Relaxed surfaces of Ge2NiCu5 (P4/mmm)

Miller indices refer to the conventional cell with roughly a = 3.6 Å, c = 7.5 Å. A slab's termination, or an adsorbate's site, needn't be the most stable one. Unless it was free, the lattice is the bulk crystal's, which may come from another functional.

A (112) slab (20 Cu, 8 Ge and 4 Ni atoms), relaxed in RPBE:
32
Lattice="5.2041 0 0 0 9.2766 0 0 0 20.6093" pbc="T T F"
Ge 0 3.174 6.815
Cu 2.602 3.196 7.018
Ge 2.602 7.773 7.033
Cu 1.275 0.83 7.093
Cu 3.929 0.83 7.093
Cu 1.306 5.482 7.081
Cu 3.898 5.482 7.081
Ni 0 7.757 7.296
Cu 0 1.744 9.22
Ge 2.602 1.727 9.151
Cu 1.295 4.018 9.19
Cu 3.91 4.018 9.19
Ge 0 6.329 9.251
Ni 2.602 6.356 9.278
Cu 1.317 8.681 9.274
Cu 3.887 8.681 9.274
Cu 1.285 2.573 11.335
Cu 3.92 2.573 11.335
Ni 0 4.898 11.331
Cu 2.602 0.233 11.389
Ge 2.602 4.925 11.358
Cu 1.308 7.236 11.42
Cu 3.897 7.236 11.42
Ge 0 0.251 11.459
Ni 2.602 3.497 13.313
Cu 1.327 1.148 13.516
Cu 3.877 1.148 13.516
Cu 1.296 5.773 13.528
Cu 3.908 5.773 13.528
Ge 0 3.482 13.576
Cu 0 8.058 13.591
Ge 2.602 8.081 13.794

A (112) slab with H added as an adsorbate (40 Cu, 16 Ge, 1 H and 8 Ni atoms), relaxed in RPBE with the first 32 atoms held:
65
Lattice="-10.4083 0 0 -5.2041 -9.2766 0 0 0 20.6093" pbc="T T F"
Ge -10.408 -6.103 5.565
Ge -5.204 -6.103 5.565
Cu -14.338 -8.446 5.843
Cu -11.683 -8.446 5.843
Cu -9.134 -8.446 5.843
Cu -6.479 -8.446 5.843
Cu -13.01 -6.081 5.768
Cu -7.806 -6.081 5.768
Cu -11.715 -3.795 5.831
Cu -9.102 -3.795 5.831
Cu -6.51 -3.795 5.831
Cu -3.898 -3.795 5.831
Ge -7.806 -1.504 5.783
Ge -2.602 -1.504 5.783
Ni -10.408 -1.52 6.046
Ni -5.204 -1.52 6.046
Ge -13.01 -7.55 7.901
Ge -7.806 -7.55 7.901
Cu -11.703 -5.258 7.94
Cu -9.114 -5.258 7.94
Cu -6.499 -5.258 7.94
Cu -3.91 -5.258 7.94
Cu -10.408 -7.532 7.97
Cu -5.204 -7.532 7.97
Ge -10.408 -2.947 8.001
Ni -7.806 -2.92 8.028
Ge -5.204 -2.947 8.001
Ni -2.602 -2.92 8.028
Cu -9.091 -0.595 8.024
Cu -6.522 -0.595 8.024
Cu -3.887 -0.595 8.024
Cu -1.317 -0.595 8.024
Cu -13.011 -9.033 10.13
Cu -7.807 -9.039 10.117
Cu -11.703 -6.688 10.11
Cu -9.121 -6.699 10.061
Cu -6.49 -6.699 10.06
Cu -3.909 -6.689 10.108
Ni -10.44 -4.371 10.107
Ge -7.807 -4.353 10.088
Ni -5.172 -4.372 10.107
Ge -2.602 -4.362 10.059
Ge -10.412 -9.013 10.189
Ge -5.201 -9.013 10.188
Cu -9.103 -2.034 10.159
Cu -6.513 -2.034 10.159
Cu -3.893 -2.048 10.196
Cu -1.313 -2.047 10.197
Ni -7.803 -5.768 12.048
Ni -13.017 -5.72 12.12
Cu -9.08 -8.119 12.249
Cu -6.534 -8.12 12.248
Cu -14.285 -8.125 12.262
Cu -11.737 -8.124 12.262
Ge -10.357 -5.818 12.283
Ge -5.254 -5.818 12.283
Cu -11.699 -3.496 12.327
Cu -9.104 -3.498 12.263
Cu -6.505 -3.498 12.262
Cu -3.911 -3.491 12.327
Cu -10.406 -1.211 12.335
Cu -5.207 -1.211 12.335
Ge -7.806 -1.186 12.536
Ge -2.603 -1.121 12.505
H -2.601 -4.399 13.13

A (112) slab with H added as an adsorbate (40 Cu, 16 Ge, 1 H and 8 Ni atoms), relaxed in RPBE with the first 32 atoms held:
65
Lattice="-10.4083 0 0 -5.2041 -9.2766 0 0 0 20.6093" pbc="T T F"
Ge -10.408 -6.103 5.565
Ge -5.204 -6.103 5.565
Cu -14.338 -8.446 5.843
Cu -11.683 -8.446 5.843
Cu -9.134 -8.446 5.843
Cu -6.479 -8.446 5.843
Cu -13.01 -6.081 5.768
Cu -7.806 -6.081 5.768
Cu -11.715 -3.795 5.831
Cu -9.102 -3.795 5.831
Cu -6.51 -3.795 5.831
Cu -3.898 -3.795 5.831
Ge -7.806 -1.504 5.783
Ge -2.602 -1.504 5.783
Ni -10.408 -1.52 6.046
Ni -5.204 -1.52 6.046
Ge -13.01 -7.55 7.901
Ge -7.806 -7.55 7.901
Cu -11.703 -5.258 7.94
Cu -9.114 -5.258 7.94
Cu -6.499 -5.258 7.94
Cu -3.91 -5.258 7.94
Cu -10.408 -7.532 7.97
Cu -5.204 -7.532 7.97
Ge -10.408 -2.947 8.001
Ni -7.806 -2.92 8.028
Ge -5.204 -2.947 8.001
Ni -2.602 -2.92 8.028
Cu -9.091 -0.595 8.024
Cu -6.522 -0.595 8.024
Cu -3.887 -0.595 8.024
Cu -1.317 -0.595 8.024
Cu -13.01 -9.032 10.139
Cu -7.806 -9.024 10.129
Cu -11.697 -6.698 10.068
Cu -9.128 -6.686 10.088
Cu -6.485 -6.686 10.088
Cu -3.916 -6.698 10.068
Ni -10.424 -4.367 10.055
Ge -7.806 -4.382 10.14
Ni -5.189 -4.367 10.055
Ge -2.602 -4.346 10.096
Ge -10.387 -8.995 10.213
Ge -5.225 -8.995 10.213
Cu -9.101 -2.03 10.169
Cu -6.511 -2.03 10.169
Cu -3.897 -2.026 10.159
Cu -1.307 -2.026 10.159
Ni -13.01 -5.771 12.057
Ni -7.806 -5.829 12.154
Cu -14.288 -8.116 12.256
Cu -11.733 -8.116 12.256
Cu -9.086 -8.134 12.326
Cu -6.526 -8.134 12.326
Ge -10.461 -5.765 12.299
Ge -5.152 -5.765 12.299
Cu -11.708 -3.492 12.258
Cu -9.112 -3.512 12.256
Cu -6.5 -3.512 12.256
Cu -3.904 -3.492 12.258
Cu -10.41 -1.2 12.336
Cu -5.203 -1.2 12.336
Ge -7.806 -1.194 12.529
Ge -2.602 -1.231 12.524
H -7.806 -7.2 13.103

A (112) slab with S added as an adsorbate (40 Cu, 16 Ge, 8 Ni and 1 S atoms), relaxed in RPBE with the first 32 atoms held:
65
Lattice="-10.4083 0 0 -5.2041 -9.2766 0 0 0 20.6093" pbc="T T F"
Ge -10.408 -6.103 5.565
Ge -5.204 -6.103 5.565
Cu -14.338 -8.446 5.843
Cu -11.683 -8.446 5.843
Cu -9.134 -8.446 5.843
Cu -6.479 -8.446 5.843
Cu -13.01 -6.081 5.768
Cu -7.806 -6.081 5.768
Cu -11.715 -3.795 5.831
Cu -9.102 -3.795 5.831
Cu -6.51 -3.795 5.831
Cu -3.898 -3.795 5.831
Ge -7.806 -1.504 5.783
Ge -2.602 -1.504 5.783
Ni -10.408 -1.52 6.046
Ni -5.204 -1.52 6.046
Ge -13.01 -7.55 7.901
Ge -7.806 -7.55 7.901
Cu -11.703 -5.258 7.94
Cu -9.114 -5.258 7.94
Cu -6.499 -5.258 7.94
Cu -3.91 -5.258 7.94
Cu -10.408 -7.532 7.97
Cu -5.204 -7.532 7.97
Ge -10.408 -2.947 8.001
Ni -7.806 -2.92 8.028
Ge -5.204 -2.947 8.001
Ni -2.602 -2.92 8.028
Cu -9.091 -0.595 8.024
Cu -6.522 -0.595 8.024
Cu -3.887 -0.595 8.024
Cu -1.317 -0.595 8.024
Cu -9.118 -6.698 10.043
Cu -6.491 -6.699 10.042
Cu -13.009 -9.032 10.135
Cu -7.805 -9.03 10.097
Cu -11.707 -6.688 10.111
Cu -3.903 -6.688 10.112
Ni -10.445 -4.364 10.115
Ge -7.806 -4.361 10.079
Ni -5.168 -4.363 10.114
Ge -2.603 -4.368 10.126
Ge -10.406 -9.01 10.18
Ge -5.204 -9.012 10.18
Cu -3.891 -2.057 10.218
Cu -1.315 -2.057 10.218
Cu -9.1 -2.03 10.156
Cu -6.513 -2.029 10.157
Ni -7.802 -5.777 12.04
Cu -9.081 -8.116 12.237
Cu -6.527 -8.117 12.238
Ni -13.005 -5.808 12.179
Ge -10.331 -5.818 12.245
Ge -5.276 -5.818 12.246
Cu -14.291 -8.144 12.266
Cu -11.728 -8.146 12.265
Cu -9.077 -3.49 12.256
Cu -6.527 -3.49 12.254
Cu -10.387 -1.189 12.331
Cu -5.221 -1.189 12.332
Cu -11.633 -3.482 12.381
Cu -3.971 -3.481 12.381
Ge -2.6 -1.112 12.449
Ge -7.804 -1.183 12.557
S -2.598 -4.429 13.907

A (112) slab with S added as an adsorbate (40 Cu, 16 Ge, 8 Ni and 1 S atoms), relaxed in RPBE with the first 32 atoms held:
65
Lattice="-10.4083 0 0 -5.2041 -9.2766 0 0 0 20.6093" pbc="T T F"
Ge -10.408 -6.103 5.565
Ge -5.204 -6.103 5.565
Cu -14.338 -8.446 5.843
Cu -11.683 -8.446 5.843
Cu -9.134 -8.446 5.843
Cu -6.479 -8.446 5.843
Cu -13.01 -6.081 5.768
Cu -7.806 -6.081 5.768
Cu -11.715 -3.795 5.831
Cu -9.102 -3.795 5.831
Cu -6.51 -3.795 5.831
Cu -3.898 -3.795 5.831
Ge -7.806 -1.504 5.783
Ge -2.602 -1.504 5.783
Ni -10.408 -1.52 6.046
Ni -5.204 -1.52 6.046
Ge -13.01 -7.55 7.901
Ge -7.806 -7.55 7.901
Cu -11.703 -5.258 7.94
Cu -9.114 -5.258 7.94
Cu -6.499 -5.258 7.94
Cu -3.91 -5.258 7.94
Cu -10.408 -7.532 7.97
Cu -5.204 -7.532 7.97
Ge -10.408 -2.947 8.001
Ni -7.806 -2.92 8.028
Ge -5.204 -2.947 8.001
Ni -2.602 -2.92 8.028
Cu -9.091 -0.595 8.024
Cu -6.522 -0.595 8.024
Cu -3.887 -0.595 8.024
Cu -1.317 -0.595 8.024
Ni -5.209 -4.367 10.045
Cu -7.808 -9.035 10.133
Cu -11.696 -6.708 10.117
Cu -9.123 -6.711 10.06
Cu -6.501 -6.704 10.059
Cu -3.922 -6.687 10.141
Ni -10.414 -4.379 10.062
Ge -7.808 -4.358 10.102
Ge -2.607 -4.367 10.1
Cu -9.105 -2.045 10.144
Cu -6.516 -2.047 10.149
Cu -13.018 -9.035 10.159
Ge -10.444 -9.007 10.227
Ge -5.172 -8.991 10.229
Cu -3.896 -2.021 10.161
Cu -1.306 -2.015 10.154
Ni -7.825 -5.784 12.063
Ni -12.952 -5.723 12.156
Cu -11.701 -3.46 12.244
Cu -3.931 -3.506 12.238
Cu -9.075 -8.128 12.255
Cu -6.554 -8.129 12.256
Ge -10.33 -5.753 12.263
Ge -5.322 -5.76 12.268
Cu -9.114 -3.505 12.256
Cu -6.517 -3.511 12.265
Cu -10.409 -1.223 12.33
Cu -5.201 -1.249 12.333
Cu -14.36 -8.178 12.379
Cu -11.682 -8.226 12.367
Ge -7.812 -1.294 12.509
Ge -2.608 -1.19 12.548
S -12.992 -7.12 13.841

A (112) slab with S added as an adsorbate (40 Cu, 16 Ge, 8 Ni and 1 S atoms), relaxed in RPBE with the first 32 atoms held:
65
Lattice="-10.4083 0 0 -5.2041 -9.2766 0 0 0 20.6093" pbc="T T F"
Ge -10.408 -6.103 5.565
Ge -5.204 -6.103 5.565
Cu -14.338 -8.446 5.843
Cu -11.683 -8.446 5.843
Cu -9.134 -8.446 5.843
Cu -6.479 -8.446 5.843
Cu -13.01 -6.081 5.768
Cu -7.806 -6.081 5.768
Cu -11.715 -3.795 5.831
Cu -9.102 -3.795 5.831
Cu -6.51 -3.795 5.831
Cu -3.898 -3.795 5.831
Ge -7.806 -1.504 5.783
Ge -2.602 -1.504 5.783
Ni -10.408 -1.52 6.046
Ni -5.204 -1.52 6.046
Ge -13.01 -7.55 7.901
Ge -7.806 -7.55 7.901
Cu -11.703 -5.258 7.94
Cu -9.114 -5.258 7.94
Cu -6.499 -5.258 7.94
Cu -3.91 -5.258 7.94
Cu -10.408 -7.532 7.97
Cu -5.204 -7.532 7.97
Ge -10.408 -2.947 8.001
Ni -7.806 -2.92 8.028
Ge -5.204 -2.947 8.001
Ni -2.602 -2.92 8.028
Cu -9.091 -0.595 8.024
Cu -6.522 -0.595 8.024
Cu -3.887 -0.595 8.024
Cu -1.317 -0.595 8.024
Cu -11.681 -6.741 10.041
Cu -9.102 -6.719 10.047
Cu -13.015 -9.024 10.145
Cu -7.795 -9.049 10.12
Cu -6.477 -6.709 10.087
Ni -10.49 -4.413 10.149
Ge -7.832 -4.36 10.078
Ni -5.21 -4.375 10.113
Ge -2.629 -4.377 10.085
Cu -6.505 -2.032 10.146
Cu -1.289 -2.015 10.138
Ge -10.407 -9.021 10.179
Ge -5.155 -8.977 10.224
Cu -3.912 -6.656 10.205
Cu -9.099 -2.05 10.152
Cu -3.882 -2.032 10.161
Ni -7.926 -5.789 12.071
Ni -12.685 -5.741 12.109
Cu -6.555 -8.134 12.232
Cu -3.909 -3.516 12.219
Cu -11.67 -8.19 12.263
Cu -9.075 -8.172 12.263
Ge -10.303 -5.831 12.345
Ge -5.557 -5.654 12.333
Cu -9.122 -3.486 12.261
Cu -11.699 -3.391 12.26
Cu -6.562 -3.405 12.277
Cu -10.395 -1.19 12.326
Cu -5.172 -1.217 12.34
Cu -14.218 -8.209 12.39
Ge -7.797 -1.195 12.538
Ge -2.591 -1.179 12.559
S -3.727 -6.288 13.66
